Relaxed structures: Fm-3m CeO2(111) on R-3m GeSb2Te4(0001)

4 cells of CeO2(111) on 3 of GeSb2Te4(0001), with [1-10] along [10-10]; the film is strained by −3.8% and −3.8% in the plane and +4.8% along its normal. The learned potential PET-MAD placed the film on the substrate, for up to three pairs of terminations. DFT then relaxed up to 6 Å on each side of the interface, with the rest of the substrate held and the rest of the film rigid, and the same atoms of each slab alone.

The interface (24 Ce, 6 Ge, 48 O, 12 Sb and 24 Te atoms), relaxed in r2SCAN+rVV10:
114
Lattice="0 7.3783 0 -6.3898 -3.6891 0 0 0 60.48" pbc="T T F"
Te -6.388 -1.229 7.534
Te -2.128 -1.229 7.534
Te -4.258 2.46 7.534
Sb -6.384 1.232 9.233
Sb -2.124 1.232 9.233
Sb -4.254 4.921 9.233
Te -6.388 -3.687 11.243
Te -4.258 0.002 11.243
Te -2.129 3.691 11.243
Ge -2.13 -1.23 12.9
Ge -4.26 2.459 12.9
Ge 0 2.459 12.9
Te -4.26 -2.459 14.589
Te -2.13 1.23 14.589
Te 0 4.919 14.589
Sb -4.26 0 16.597
Sb 0 0 16.597
Sb -2.13 3.689 16.597
Te -2.13 -1.23 18.297
Te -4.26 2.459 18.297
Te 0 2.459 18.297
Te -4.26 -2.459 21.253
Te -2.13 1.23 21.253
Te 0 4.919 21.253
Sb -4.26 0 22.953
Sb 0 0 22.953
Sb -2.13 3.689 22.953
Te -2.13 -1.23 24.961
Te -4.26 2.459 24.961
Te 0 2.459 24.961
Ge -4.26 -2.459 26.65
Ge -2.13 1.23 26.65
Ge 0 4.919 26.65
Te -4.281 0.025 28.316
Te -6.359 3.697 28.315
Te -2.141 3.663 28.318
Sb -2.131 -1.228 30.334
Sb -4.258 2.462 30.296
Sb -0.003 2.462 30.332
Te -4.22 -2.411 32.012
Te -2.114 1.179 32.016
Te -0.062 4.933 32.014
O -5.302 -3.005 34.936
O -2.084 -1.141 34.918
O -5.242 0.697 34.932
O -2.087 2.58 34.929
Ce -4.208 -1.139 35.764
Ce -1.018 0.703 35.762
Ce -4.211 2.549 35.782
Ce -1.018 4.396 35.759
O -6.341 -1.138 36.6
O -3.136 0.707 36.61
O -6.346 2.54 36.608
O -3.151 4.401 36.608
O -4.211 -1.136 38.185
O -1.012 0.705 38.186
O -4.211 2.55 38.184
O -1.018 4.393 38.187
Ce -6.34 -1.138 39.023
Ce -3.144 0.706 39.027
Ce -6.342 2.549 39.026
Ce -3.146 4.396 39.027
O -5.275 -2.983 39.864
O -2.081 -1.138 39.864
O -5.275 0.707 39.864
O -2.081 2.55 39.864
O -6.34 -1.138 41.471
O -3.146 0.706 41.471
O -6.34 2.551 41.471
O -3.146 4.396 41.471
Ce -5.275 -2.984 42.306
Ce -2.08 -1.139 42.306
Ce -5.275 0.705 42.306
Ce -2.08 2.55 42.306
O -4.211 -1.14 43.141
O -1.016 0.705 43.141
O -4.211 2.55 43.141
O -1.016 4.394 43.141
O -5.275 -2.983 44.753
O -2.08 -1.138 44.753
O -5.275 0.706 44.753
O -2.08 2.551 44.753
Ce -4.21 -1.139 45.588
Ce -1.015 0.705 45.588
Ce -4.21 2.55 45.588
Ce -1.015 4.394 45.588
O -6.34 -1.14 46.423
O -3.146 0.705 46.423
O -6.34 2.55 46.423
O -3.146 4.394 46.423
O -4.21 -1.14 48.02
O -1.016 0.704 48.02
O -4.21 2.549 48.02
O -1.016 4.394 48.02
Ce -6.34 -1.141 48.848
Ce -3.146 0.704 48.848
Ce -6.34 2.548 48.848
Ce -3.146 4.393 48.848
O -5.274 -2.987 49.694
O -2.079 -1.142 49.694
O -5.274 0.702 49.694
O -2.079 2.547 49.694
O -6.337 -1.142 51.284
O -3.142 0.703 51.284
O -6.337 2.547 51.284
O -3.142 4.392 51.284
Ce -5.271 -2.989 52.123
Ce -2.076 -1.144 52.123
Ce -5.271 0.7 52.123
Ce -2.076 2.545 52.123
O -4.207 -1.144 52.967
O -1.012 0.701 52.967
O -4.207 2.545 52.967
O -1.012 4.39 52.967

The strained slab of Fm-3m CeO2(111) alone (24 Ce and 48 O atoms), relaxed in r2SCAN+rVV10:
72
Lattice="0 7.3783 0 -6.3898 -3.6891 0 0 0 32" pbc="T T F"
O -5.274 -2.983 6.977
O -2.08 -1.139 6.977
O -5.274 0.706 6.977
O -2.079 2.551 6.977
Ce -4.209 -1.138 7.82
Ce -1.014 0.706 7.82
Ce -4.209 2.551 7.82
Ce -1.015 4.396 7.82
O -6.339 -1.138 8.661
O -3.144 0.706 8.661
O -6.339 2.551 8.661
O -3.145 4.396 8.662
O -4.209 -1.138 10.242
O -1.014 0.707 10.242
O -4.209 2.551 10.242
O -1.014 4.396 10.242
Ce -6.339 -1.138 11.081
Ce -3.144 0.707 11.082
Ce -6.339 2.551 11.082
Ce -3.144 4.396 11.082
O -5.274 -2.982 11.919
O -2.079 -1.138 11.92
O -5.274 0.707 11.92
O -2.079 2.552 11.92
O -6.339 -1.137 13.526
O -3.144 0.708 13.526
O -6.339 2.552 13.526
O -3.144 4.397 13.526
Ce -5.274 -2.982 14.361
Ce -2.079 -1.138 14.361
Ce -5.274 0.707 14.361
Ce -2.079 2.551 14.361
O -4.209 -1.138 15.196
O -1.014 0.706 15.196
O -4.209 2.551 15.196
O -1.014 4.396 15.196
O -5.274 -2.981 16.808
O -2.079 -1.137 16.808
O -5.274 0.708 16.808
O -2.079 2.552 16.808
Ce -4.209 -1.138 17.643
Ce -1.014 0.707 17.643
Ce -4.209 2.551 17.643
Ce -1.014 4.396 17.643
O -6.339 -1.138 18.478
O -3.144 0.706 18.478
O -6.339 2.551 18.478
O -3.144 4.396 18.478
O -4.209 -1.139 20.074
O -1.014 0.706 20.074
O -4.209 2.55 20.074
O -1.014 4.395 20.074
Ce -6.339 -1.14 20.902
Ce -3.144 0.705 20.902
Ce -6.339 2.55 20.902
Ce -3.144 4.394 20.902
O -5.273 -2.985 21.749
O -2.078 -1.141 21.749
O -5.273 0.704 21.749
O -2.078 2.548 21.749
O -6.335 -1.14 23.339
O -3.141 0.704 23.339
O -6.335 2.549 23.339
O -3.141 4.394 23.339
Ce -5.27 -2.987 24.177
Ce -2.075 -1.143 24.177
Ce -5.27 0.702 24.177
Ce -2.075 2.546 24.177
O -4.205 -1.142 25.021
O -1.01 0.702 25.021
O -4.205 2.547 25.021
O -1.01 4.391 25.021
